Relaxed structures: Pnma PtSi(100) on Immm Na2PtO2(011)

3 cells of PtSi(100) on 4 of Na2PtO2(011), with [01-1] along [3-11]; the film is strained by +1.2% and +0.4% in the plane and −0.7% along its normal. The learned potential PET-MAD placed the film on the substrate, for up to three pairs of terminations. DFT then relaxed up to 6 Å on each side of the interface, with the rest of the substrate held and the rest of the film rigid, and the same atoms of each slab alone.

The interface (40 Na, 40 O, 50 Pt and 30 Si atoms), relaxed in r2SCAN+rVV10:
160
Lattice="-4.7039 5.1972 0 -7.8398 -5.1972 0 0 0 48" pbc="T T F"
Na -10.976 0.014 7.257
Na -7.84 0.014 7.257
Na -4.704 0.014 7.257
Na -1.568 0.014 7.257
O -7.841 -3.687 7.879
O -9.409 1.511 7.879
O -6.274 1.511 7.879
O -3.138 1.511 7.879
Pt -9.411 -2.516 8.482
Pt -6.275 -2.516 8.482
Pt -7.843 2.682 8.482
Pt -4.707 2.682 8.482
O -10.979 -1.329 9.068
O -7.844 -1.329 9.068
O -4.708 -1.329 9.068
O -6.276 3.868 9.068
Na -7.847 -4.961 9.83
Na -9.415 0.236 9.83
Na -6.279 0.236 9.83
Na -3.143 0.236 9.83
Na -7.841 -1.993 11.254
Na -4.705 -1.993 11.254
Na -6.273 3.204 11.254
Na -3.138 3.204 11.254
O -9.408 -0.443 11.997
O -6.272 -0.443 11.997
O -3.136 -0.443 11.997
O -4.704 4.754 11.997
Pt -10.976 0.749 12.575
Pt -7.84 0.749 12.575
Pt -4.704 0.749 12.575
Pt -1.568 0.749 12.575
O -7.84 -3.257 13.154
O -9.408 1.94 13.154
O -6.272 1.94 13.154
O -3.136 1.94 13.154
Na -9.408 -1.723 13.898
Na -6.272 -1.723 13.898
Na -3.136 -1.723 13.898
Na -4.704 3.474 13.898
Na -7.84 -3.959 15.336
Na -9.408 1.238 15.336
Na -6.272 1.238 15.336
Na -3.136 1.238 15.336
O -9.408 -2.425 16.08
O -6.272 -2.425 16.08
O -7.84 2.772 16.08
O -4.704 2.772 16.08
Pt -10.976 -1.233 16.659
Pt -7.84 -1.233 16.659
Pt -4.704 -1.233 16.659
Pt -6.272 3.964 16.659
O -9.408 -0.042 17.237
O -6.272 -0.042 17.237
O -3.136 -0.042 17.237
O -4.704 5.155 17.237
Na -6.272 -3.705 17.981
Na -7.84 1.492 17.981
Na -4.704 1.492 17.981
Na -1.568 1.492 17.981
Na -9.408 -0.744 19.419
Na -6.272 -0.744 19.419
Na -3.136 -0.744 19.419
Na -4.704 4.454 19.419
O -10.976 0.79 20.163
O -7.84 0.79 20.163
O -4.704 0.79 20.163
O -1.568 0.79 20.163
Pt -7.84 -3.215 20.742
Pt -9.408 1.982 20.742
Pt -6.272 1.982 20.742
Pt -3.136 1.982 20.742
O -9.41 -2.025 21.317
O -3.136 -2.02 21.285
O -4.7 3.178 21.289
O -6.272 -2.05 21.36
Na -1.565 -0.47 22.01
Na -10.973 -0.485 22.129
Na -7.838 -0.516 22.094
Na -4.695 -0.501 22.078
Na -7.853 2.452 23.402
Na -4.593 2.466 23.42
Na -9.393 -2.762 23.474
Na -6.269 -2.835 23.627
O -6.18 4.023 24.099
O -7.838 -1.271 24.328
O -4.712 -1.282 24.264
O -10.929 -1.303 24.413
Pt -3.1 -0.04 24.683
Pt -9.358 -0.088 24.9
Pt -4.679 5.115 24.868
Pt -6.243 -0.14 25.01
O -4.675 1.112 25.208
O -1.552 1.126 25.266
O -7.801 1.163 25.26
O -10.932 1.029 25.779
Na -6.248 2.628 25.8
Na -8.063 -2.547 26.337
Na -4.224 -2.256 26.252
Na -3.135 2.425 26.257
Si -10.601 0.797 27.443
Si -6.445 -0.385 27.618
Si -5.254 2.896 28.217
Pt -5.63 -2.41 28.666
Pt -11.268 -0.95 28.789
Pt -8.604 0.133 28.753
Pt -4.665 0.693 28.802
Pt -2.677 -1.565 28.941
Pt -1.87 1.829 28.972
Si -7.849 -2.051 29.526
Si -0.859 -0.134 29.573
Si -6.847 1.438 29.724
Si -4.465 -1.164 30.556
Si -10.212 0.567 30.556
Si -3.491 2.255 30.588
Pt -6.352 -2.556 31.48
Pt -8.04 -0.158 31.592
Pt -5.326 0.893 31.601
Pt -4.241 4.4 31.559
Pt -9.075 -3.631 31.687
Pt -7.01 3.278 31.688
Si -9.832 -1.497 32.529
Si -3.06 0.23 32.517
Si -8.828 1.957 32.518
Si -7.448 -4.076 33.36
Si -6.403 -0.611 33.36
Si -5.358 2.854 33.36
Pt -5.632 -2.72 34.333
Pt -11.381 -0.987 34.333
Pt -4.586 0.745 34.333
Pt -2.874 -1.667 34.383
Pt -8.623 0.065 34.383
Pt -1.828 1.798 34.383
Si -7.858 -2.047 35.353
Si -1.063 -0.314 35.353
Si -6.812 1.418 35.353
Si -4.414 -1.191 36.196
Si -10.164 0.541 36.196
Si -3.369 2.274 36.196
Pt -6.235 -2.527 37.068
Pt -5.19 0.937 37.068
Pt -4.145 4.402 37.068
Pt -8.99 -3.583 37.152
Pt -7.944 -0.119 37.152
Pt -6.899 3.346 37.152
Si -9.778 -1.459 38.225
Si -2.983 0.273 38.225
Si -8.733 2.006 38.225
Si -7.463 -4.057 39.024
Si -6.418 -0.593 39.024
Si -5.372 2.872 39.024
Pt -5.736 -2.69 39.871
Pt -11.485 -0.957 39.871
Pt -4.69 0.775 39.871
Pt -2.855 -1.66 39.967
Pt -8.604 0.072 39.967
Pt -1.81 1.804 39.967
Si -7.881 -2.035 40.785
Si -1.086 -0.302 40.785
Si -6.835 1.43 40.785

The strained slab of Pnma PtSi(100) alone (30 Pt and 30 Si atoms), relaxed in r2SCAN+rVV10:
60
Lattice="-4.7039 5.1972 0 -7.8398 -5.1972 0 0 0 25.92" pbc="T T F"
Si -7.394 -4.095 6.49
Si -6.348 -0.631 6.49
Si -5.303 2.834 6.49
Pt -5.609 -2.732 7.328
Pt -11.359 -0.999 7.328
Pt -4.564 0.733 7.328
Pt -2.735 -1.734 7.468
Pt -8.484 -0.002 7.468
Pt -1.69 1.73 7.468
Si -7.804 -2.091 8.272
Si -1.01 -0.359 8.272
Si -6.759 1.374 8.272
Si -4.479 -1.21 9.073
Si -10.228 0.522 9.073
Si -3.434 2.254 9.073
Pt -6.341 -2.57 10.151
Pt -5.295 0.895 10.151
Pt -4.25 4.359 10.151
Pt -9.064 -3.605 10.267
Pt -8.019 -0.14 10.267
Pt -6.973 3.324 10.267
Si -9.846 -1.486 11.103
Si -3.051 0.246 11.103
Si -8.8 1.979 11.103
Si -7.433 -4.104 11.964
Si -6.387 -0.639 11.964
Si -5.342 2.826 11.964
Pt -5.616 -2.748 12.936
Pt -11.365 -1.015 12.936
Pt -4.571 0.717 12.936
Pt -2.858 -1.695 12.986
Pt -8.607 0.037 12.986
Pt -1.813 1.77 12.986
Si -7.842 -2.075 13.957
Si -1.047 -0.342 13.957
Si -6.797 1.39 13.957
Si -4.399 -1.219 14.799
Si -10.148 0.514 14.799
Si -3.353 2.246 14.799
Pt -6.22 -2.555 15.672
Pt -5.174 0.909 15.672
Pt -4.129 4.374 15.672
Pt -8.974 -3.611 15.755
Pt -7.929 -0.147 15.755
Pt -6.883 3.318 15.755
Si -9.762 -1.487 16.829
Si -2.968 0.245 16.829
Si -8.717 1.978 16.829
Si -7.447 -4.085 17.628
Si -6.402 -0.621 17.628
Si -5.356 2.844 17.628
Pt -5.72 -2.718 18.475
Pt -11.469 -0.985 18.475
Pt -4.675 0.747 18.475
Pt -2.839 -1.688 18.57
Pt -8.588 0.044 18.57
Pt -1.794 1.776 18.57
Si -7.865 -2.063 19.388
Si -1.07 -0.33 19.388
Si -6.82 1.402 19.388
